Relaxed structures: P21/c HfO2(11-1) on I4/mmm Ca4Sb2O(001)

2 cells of HfO2(11-1) on 4 of Ca4Sb2O(001), with [101] along [1-10]; the film is strained by +2.0% and −1.6% in the plane and +0.1% along its normal. The learned potential PET-MAD placed the film on the substrate, for up to three pairs of terminations. DFT then relaxed up to 6 Å on each side of the interface, with the rest of the substrate held and the rest of the film rigid, and the same atoms of each slab alone.

The interface (48 Ca, 48 Hf, 108 O and 24 Sb atoms), relaxed in r2SCAN+rVV10:
228
Lattice="4.679 4.679 0 -9.358 9.358 0 0 0 56" pbc="T T F"
Ca 0 0 7.206
Ca -4.679 4.679 7.206
Ca 0 4.679 7.206
Ca -4.679 9.357 7.206
Sb 2.336 2.341 7.442
Sb -2.343 7.02 7.442
Sb 2.336 7.02 7.442
Sb -2.343 11.699 7.442
Ca 0.001 2.338 9.732
Ca -2.341 4.676 9.731
O 0 4.677 9.675
Ca 2.338 4.676 9.731
O 4.679 4.677 9.675
Ca -4.678 7.017 9.732
Ca 0.001 7.017 9.732
Ca -7.02 9.355 9.731
O -4.679 9.356 9.675
Ca -2.341 9.355 9.731
O 0 9.356 9.675
Ca -4.678 11.696 9.732
Sb -2.339 2.34 11.999
Sb 2.339 2.339 11.999
Sb -7.018 7.018 11.999
Sb -2.339 7.019 11.999
Ca 0 0 12.421
Ca -4.679 4.679 12.421
Ca 0 4.679 12.421
Ca -4.679 9.358 12.421
Ca -2.339 2.34 15.175
Ca 2.339 2.339 15.175
Ca -7.019 7.019 15.175
Ca -2.339 7.019 15.175
Sb 0 0 15.597
Sb -4.679 4.679 15.597
Sb 0 4.679 15.597
Sb -4.679 9.358 15.597
O -2.339 2.34 17.861
Ca 0 2.339 17.861
O 2.339 2.339 17.861
Ca -2.339 4.679 17.861
Ca 2.339 4.679 17.861
O -7.018 7.018 17.861
Ca -4.679 7.019 17.861
O -2.339 7.019 17.861
Ca 0 7.019 17.861
Ca -7.019 9.358 17.861
Ca -2.34 9.358 17.861
Ca -4.679 11.697 17.861
Sb 0 0 20.125
Sb -4.679 4.679 20.125
Sb 0 4.679 20.125
Sb -4.679 9.358 20.125
Ca -2.339 2.34 20.547
Ca 2.339 2.339 20.547
Ca -7.018 7.018 20.547
Ca -2.339 7.019 20.547
Ca 0 0 23.301
Ca -4.679 4.679 23.301
Ca 0 4.679 23.301
Ca -4.679 9.358 23.301
Sb -2.339 2.34 23.723
Sb 2.339 2.339 23.723
Sb -7.018 7.018 23.723
Sb -2.339 7.019 23.723
O 0.018 0.029 25.924
Ca -0.003 2.336 25.909
O -0.052 4.638 25.854
Ca -2.319 9.344 25.939
O -0.018 9.335 25.915
Ca -6.985 9.397 25.892
Ca -4.642 11.747 25.908
Ca 2.312 4.661 25.985
Ca -4.676 7.007 25.968
O -4.64 9.381 25.956
Ca -2.384 4.637 26.055
Ca -0.05 6.963 26.071
Sb -6.888 11.685 28.105
Sb -2.447 7.011 28.284
Sb -7.007 7.186 28.285
Sb 2.187 6.769 28.436
Ca -4.705 9.52 28.489
Ca -9.135 9.42 28.594
Ca -0.309 9.539 28.902
Ca -0.004 4.152 29.019
O 0.286 2.377 30.537
O -1.873 9.344 30.567
O -4.894 9.723 30.896
O -4.069 5.998 30.975
O 2.966 3.864 31.101
O -8.681 9.09 31.08
Hf -3.279 8.076 31.313
Hf -1.145 1.222 31.38
O -0.355 4.742 31.4
O -2.506 2.831 31.487
Hf -4.844 11.847 31.57
Hf -2.511 4.883 31.732
O -1.732 6.831 31.746
Hf -6.726 8.943 31.766
O -2.812 11.672 31.927
Hf 0.309 6.663 31.994
Hf 1.221 3.305 32.053
Hf -1.177 10.38 32.11
O -6.742 10.966 32.353
O 0.21 8.697 32.508
O -5.128 7.722 32.578
O 1.763 5.335 32.697
O -0.238 1.992 33.01
O -2.653 9.102 32.987
O -4.947 12.266 33.576
O -2.518 5.149 33.687
O -7.103 8.973 33.941
O -0.079 6.603 34.048
O 1.533 3.28 34.242
O -5.489 5.673 34.287
Hf -6.391 10.976 34.51
Hf 0.625 8.619 34.572
O -2.423 2.65 34.715
O -4.769 9.71 34.697
Hf 1.573 5.326 34.826
Hf -5.468 7.725 34.778
Hf -0.392 2.437 34.995
Hf -2.735 9.486 34.963
O 3.585 5.125 35.14
O -3.434 7.482 35.093
Hf -4.131 13.223 35.224
Hf -1.807 6.229 35.274
O -0.364 4.498 35.547
O -2.724 11.554 35.529
O -8.104 10.546 35.74
O -1.102 8.228 35.757
O -3.229 4.929 36.132
O -5.568 11.947 36.132
O 1.407 5.787 36.802
O -5.611 8.127 36.802
O -0.73 2.481 37.183
O -3.069 9.499 37.183
O -1.461 6.212 37.388
O -8.479 8.551 37.388
Hf -0.034 4.501 37.682
Hf -2.373 11.519 37.682
O 1.602 3.228 37.82
O -5.417 5.568 37.82
Hf 0.889 1.247 37.955
Hf -1.45 8.266 37.955
Hf -3.385 5.346 38.122
Hf -5.724 12.364 38.122
O 0.582 8.045 38.258
O -6.437 10.385 38.258
Hf 2.217 6.774 38.394
Hf -4.801 9.114 38.394
O 3.641 5.063 38.688
O -3.377 7.403 38.688
O -1.765 4.114 38.895
O -4.104 11.132 38.895
O 0.775 5.485 39.275
O -6.243 7.825 39.275
O 0.733 1.665 39.945
O -1.607 8.684 39.945
O -3.744 5.377 40.325
O -6.084 12.395 40.325
O 2.543 6.768 40.531
O -4.475 9.108 40.531
Hf 3.97 5.057 40.824
Hf -3.048 7.397 40.824
O -1.412 6.124 40.963
O -8.431 8.464 40.963
Hf -2.125 4.143 41.097
Hf -4.464 11.162 41.097
Hf 0.619 5.903 41.265
Hf -6.399 8.242 41.265
O -0.093 3.923 41.401
O -2.433 10.941 41.401
Hf 1.543 2.652 41.537
Hf -0.797 9.67 41.537
O 0.627 7.959 41.831
O -6.392 10.299 41.831
O 2.24 4.67 42.037
O -4.779 7.01 42.037
O 0.101 1.363 42.418
O -2.239 8.381 42.418
O -2.281 4.561 43.087
O -4.621 11.58 43.087
O 0.26 5.934 43.468
O -6.758 8.273 43.468
O 1.885 2.631 43.676
O -0.455 9.649 43.676
Hf 0.965 7.949 43.957
Hf -6.053 10.288 43.957
O 2.594 6.692 44.104
O -4.424 9.031 44.104
Hf 1.899 4.687 44.244
Hf -5.12 7.026 44.244
Hf -0.06 1.808 44.432
Hf -2.399 8.827 44.432
O 3.936 4.477 44.542
O -3.082 6.817 44.542
Hf -1.443 5.518 44.682
Hf -3.783 12.537 44.682
O -0.009 3.847 44.984
O -2.349 10.865 44.984
O -0.745 7.549 45.208
O -7.764 9.889 45.208
O -2.952 4.283 45.598
O -5.292 11.301 45.598
O 1.777 5.131 46.231
O -5.241 7.471 46.231
O -0.332 1.804 46.577
O -2.671 8.822 46.577
O -1.07 5.498 46.783
O -3.409 12.516 46.783
Hf 0.335 3.846 47.276
Hf -1.13 7.546 47.27
Hf -8.148 9.886 47.27
Hf -2.004 10.865 47.276
O 1.927 2.497 47.556
Hf -2.985 4.655 47.559
O -0.413 9.516 47.556
Hf -5.324 11.673 47.559
Hf 2.521 6.027 47.839
O 0.858 7.391 47.817
Hf -4.497 8.367 47.839
O -6.16 9.73 47.817
O 4.152 4.429 48.167
O -2.866 6.769 48.167
O -1.466 3.388 48.27
O -3.805 10.406 48.27
O 1.232 4.857 48.73
O -5.786 7.197 48.73

The strained slab of P21/c HfO2(11-1) alone (48 Hf and 96 O atoms), relaxed in r2SCAN+rVV10:
144
Lattice="4.679 4.679 0 -9.358 9.358 0 0 0 32" pbc="T T F"
O 0.258 2.281 6.893
O -2.082 9.301 6.893
O 2.964 3.736 7.346
O -4.054 6.076 7.346
O -2.645 2.693 7.463
O -4.985 9.712 7.463
Hf -1.03 1.098 7.781
O -1.695 6.751 7.8
Hf -3.369 8.117 7.781
O -8.713 9.091 7.8
O -0.428 4.627 8.098
Hf -2.53 4.814 8.058
O -2.768 11.646 8.098
Hf -4.869 11.833 8.058
Hf 1.165 3.271 8.339
Hf 0.286 6.598 8.349
Hf -6.733 8.938 8.349
Hf -1.175 10.289 8.339
O 0.241 8.647 8.834
O -6.778 10.987 8.834
O 1.84 5.319 9.042
O -5.178 7.659 9.042
O -0.258 1.972 9.391
O -2.597 8.99 9.391
O -2.571 5.198 10.018
O -4.911 12.216 10.018
O -0.088 6.6 10.407
O -7.106 8.939 10.407
O 1.511 3.277 10.642
O -5.508 5.617 10.642
Hf 0.607 8.628 10.936
Hf -6.412 10.967 10.936
O -2.428 2.656 11.061
O -4.767 9.675 11.061
Hf 1.568 5.315 11.181
Hf -5.451 7.655 11.181
Hf -0.398 2.442 11.371
Hf -2.737 9.461 11.371
O 3.582 5.115 11.522
O -3.436 7.455 11.522
Hf -1.802 6.199 11.653
Hf -4.142 13.218 11.653
O -0.382 4.499 11.932
O -2.721 11.517 11.932
O -1.099 8.199 12.147
O -8.117 10.539 12.147
O -3.23 4.91 12.523
O -5.569 11.929 12.523
O 1.406 5.769 13.193
O -5.612 8.108 13.193
O -0.731 2.462 13.573
O -3.07 9.481 13.573
O -1.462 6.193 13.779
O -8.48 8.533 13.779
Hf -0.035 4.482 14.072
Hf -2.374 11.501 14.072
O 1.601 3.21 14.211
O -5.418 5.549 14.211
Hf 0.888 1.229 14.346
Hf -1.451 8.247 14.346
Hf -3.386 5.327 14.513
Hf -5.726 12.346 14.513
O 0.581 8.027 14.649
O -6.438 10.366 14.649
Hf 2.216 6.756 14.785
Hf -4.802 9.095 14.785
O 3.64 5.045 15.079
O -3.378 7.384 15.079
O -1.766 4.095 15.285
O -4.105 11.114 15.285
O 0.774 5.467 15.666
O -6.244 7.806 15.666
O 0.732 1.647 16.335
O -1.608 8.665 16.335
O -3.745 5.358 16.716
O -6.085 12.377 16.716
O 2.542 6.75 16.922
O -4.476 9.089 16.922
Hf 3.969 5.039 17.215
Hf -3.049 7.378 17.215
O -1.413 6.106 17.354
O -8.432 8.445 17.354
Hf -2.126 4.125 17.488
Hf -4.465 11.143 17.488
Hf 0.618 5.884 17.656
Hf -6.4 8.224 17.656
O -0.094 3.904 17.792
O -2.434 10.923 17.792
Hf 1.541 2.633 17.927
Hf -0.798 9.652 17.927
O 0.626 7.941 18.221
O -6.393 10.28 18.221
O 2.239 4.652 18.428
O -4.78 6.991 18.428
O 0.1 1.344 18.809
O -2.24 8.363 18.809
O -2.283 4.543 19.478
O -4.622 11.561 19.478
O 0.259 5.915 19.859
O -6.76 8.255 19.859
O 1.884 2.613 20.067
O -0.456 9.631 20.067
Hf 0.964 7.93 20.348
Hf -6.054 10.27 20.348
O 2.593 6.673 20.495
O -4.425 9.013 20.495
Hf 1.898 4.668 20.635
Hf -5.121 7.008 20.635
Hf -0.061 1.79 20.823
Hf -2.4 8.808 20.823
O 3.935 4.459 20.933
O -3.084 6.798 20.933
Hf -1.444 5.5 21.073
Hf -3.784 12.518 21.073
O -0.01 3.828 21.375
O -2.35 10.847 21.375
O -0.747 7.531 21.599
O -7.765 9.87 21.599
O -2.953 4.264 21.989
O -5.293 11.283 21.989
O 1.776 5.113 22.622
O -5.242 7.452 22.622
O -0.333 1.785 22.968
O -2.672 8.803 22.968
O -1.071 5.479 23.174
O -3.41 12.498 23.174
Hf 0.334 3.828 23.667
Hf -1.131 7.528 23.661
Hf -8.149 9.867 23.661
Hf -2.005 10.846 23.667
O 1.926 2.479 23.947
Hf -2.986 4.636 23.949
O -0.414 9.497 23.947
Hf -5.325 11.655 23.949
Hf 2.52 6.009 24.23
O 0.857 7.373 24.208
Hf -4.498 8.348 24.23
O -6.161 9.712 24.208
O 4.151 4.411 24.558
O -2.867 6.75 24.558
O -1.467 3.369 24.66
O -3.806 10.388 24.66
O 1.231 4.839 25.121
O -5.787 7.178 25.121
